Relaxed surfaces of MoV3W2 (P-3m1)

Miller indices refer to the conventional cell with roughly a = 4.3 Å, c = 5.3 Å. A slab's termination, or an adsorbate's site, needn't be the most stable one. Unless it was free, the lattice is the bulk crystal's, which may come from another functional.

A (01-12) slab (4 Mo, 12 V and 8 W atoms), relaxed in r2SCAN:
24
Lattice="4.3322 0 0 0 9.1889 0 0 0 21.2614" pbc="T T F"
Mo 0 0.005 7.405
W 0 3.075 7.415
W 0 6.109 7.437
V 2.166 1.539 7.479
V 2.166 4.587 7.464
V 2.166 7.658 7.465
V 0 1.536 9.528
Mo 2.166 3.062 9.54
V 0 4.589 9.539
W 2.166 6.134 9.535
V 0 7.66 9.537
W 2.166 9.184 9.551
W 0 0.007 11.71
V 2.166 1.531 11.725
W 0 3.057 11.727
V 2.166 4.602 11.722
Mo 0 6.129 11.721
V 2.166 7.655 11.734
V 0 1.533 13.796
W 2.166 3.082 13.824
V 0 4.605 13.798
W 2.166 6.117 13.847
V 0 7.653 13.783
Mo 2.166 9.187 13.857

A (01-12) slab with H added as an adsorbate (1 H, 8 Mo, 24 V and 16 W atoms), relaxed in r2SCAN with the first 24 atoms held:
49
Lattice="8.6645 0 0 0 9.1889 0 0 0 21.2614" pbc="T T F"
Mo 0 0.005 6.155
Mo 4.332 0.005 6.155
V 2.166 1.539 6.229
V 6.498 1.539 6.229
W 0 3.075 6.165
W 4.332 3.075 6.165
V 2.166 4.587 6.214
V 6.498 4.587 6.214
W 0 6.109 6.187
W 4.332 6.109 6.187
V 2.166 7.658 6.215
V 6.498 7.658 6.215
V 0 1.536 8.278
V 4.332 1.536 8.278
Mo 2.166 3.062 8.29
Mo 6.498 3.062 8.29
V 0 4.589 8.289
V 4.332 4.589 8.289
W 2.166 6.134 8.285
W 6.498 6.134 8.285
V 0 7.66 8.287
V 4.332 7.66 8.287
W 2.166 9.184 8.301
W 6.498 9.184 8.301
W 4.331 0.007 10.464
W 8.66 0.008 10.465
V 2.163 1.533 10.481
V 6.497 1.529 10.479
W 4.336 3.056 10.482
W 8.656 3.057 10.489
V 2.165 4.601 10.478
V 6.498 4.606 10.478
Mo 4.332 6.131 10.477
Mo 8.661 6.131 10.475
V 2.16 7.655 10.485
V 6.503 7.654 10.484
V 4.331 7.652 12.528
V 8.659 7.656 12.543
V 4.327 1.52 12.555
V 8.64 1.546 12.575
W 2.175 3.082 12.568
W 6.452 3.085 12.567
V 4.33 4.622 12.554
V 8.653 4.59 12.576
W 2.164 6.122 12.597
W 6.509 6.122 12.601
Mo 2.17 9.18 12.605
Mo 6.506 9.182 12.609
H 0.566 3.064 13.611

A (01-12) slab with H added as an adsorbate (1 H, 8 Mo, 24 V and 16 W atoms), relaxed in r2SCAN with the first 24 atoms held:
49
Lattice="8.6645 0 0 0 9.1889 0 0 0 21.2614" pbc="T T F"
Mo 0 0.005 6.155
Mo 4.332 0.005 6.155
V 2.166 1.539 6.229
V 6.498 1.539 6.229
W 0 3.075 6.165
W 4.332 3.075 6.165
V 2.166 4.587 6.214
V 6.498 4.587 6.214
W 0 6.109 6.187
W 4.332 6.109 6.187
V 2.166 7.658 6.215
V 6.498 7.658 6.215
V 0 1.536 8.278
V 4.332 1.536 8.278
Mo 2.166 3.062 8.29
Mo 6.498 3.062 8.29
V 0 4.589 8.289
V 4.332 4.589 8.289
W 2.166 6.134 8.285
W 6.498 6.134 8.285
V 0 7.66 8.287
V 4.332 7.66 8.287
W 2.166 9.184 8.301
W 6.498 9.184 8.301
W 4.332 0.009 10.465
W 8.66 0.008 10.463
V 2.16 1.533 10.477
V 6.503 1.532 10.475
W 4.331 3.057 10.483
W 8.661 3.057 10.48
V 2.164 4.605 10.479
V 6.498 4.6 10.478
Mo 4.338 6.131 10.475
Mo 8.656 6.13 10.484
V 2.163 7.654 10.49
V 6.497 7.657 10.488
V 4.33 1.536 12.54
V 4.332 7.667 12.54
Mo 2.168 0.005 12.605
Mo 6.508 0.007 12.61
V 8.659 1.532 12.555
W 2.164 3.082 12.574
W 6.509 3.076 12.578
V 4.336 4.593 12.556
V 8.649 4.616 12.578
W 2.175 6.118 12.588
W 6.453 6.117 12.592
V 8.637 7.644 12.562
H 0.553 6.142 13.607

A (01-12) slab with H added as an adsorbate (1 H, 8 Mo, 24 V and 16 W atoms), relaxed in r2SCAN with the first 24 atoms held:
49
Lattice="8.6645 0 0 0 9.1889 0 0 0 21.2614" pbc="T T F"
Mo 0 0.005 6.155
Mo 4.332 0.005 6.155
V 2.166 1.539 6.229
V 6.498 1.539 6.229
W 0 3.075 6.165
W 4.332 3.075 6.165
V 2.166 4.587 6.214
V 6.498 4.587 6.214
W 0 6.109 6.187
W 4.332 6.109 6.187
V 2.166 7.658 6.215
V 6.498 7.658 6.215
V 0 1.536 8.278
V 4.332 1.536 8.278
Mo 2.166 3.062 8.29
Mo 6.498 3.062 8.29
V 0 4.589 8.289
V 4.332 4.589 8.289
W 2.166 6.134 8.285
W 6.498 6.134 8.285
V 0 7.66 8.287
V 4.332 7.66 8.287
W 2.166 9.184 8.301
W 6.498 9.184 8.301
W 4.332 0.008 10.468
W 8.661 0.006 10.468
V 2.172 1.533 10.475
V 6.503 1.532 10.475
W 0.007 3.057 10.48
W 4.335 3.057 10.478
V 2.17 4.601 10.468
V 6.501 4.602 10.473
Mo 4.33 6.129 10.48
Mo 8.66 6.133 10.479
V 2.163 7.657 10.5
V 6.49 7.654 10.478
V 0.005 1.535 12.548
V 4.34 1.539 12.548
V 0.002 4.609 12.546
V 4.336 4.6 12.547
V 4.367 7.657 12.532
V 8.601 7.653 12.538
Mo 2.178 0.027 12.631
Mo 6.5 0.01 12.616
W 2.179 3.091 12.582
W 6.508 3.082 12.571
W 2.167 6.105 12.623
W 6.494 6.108 12.605
H 1.511 7.627 13.617
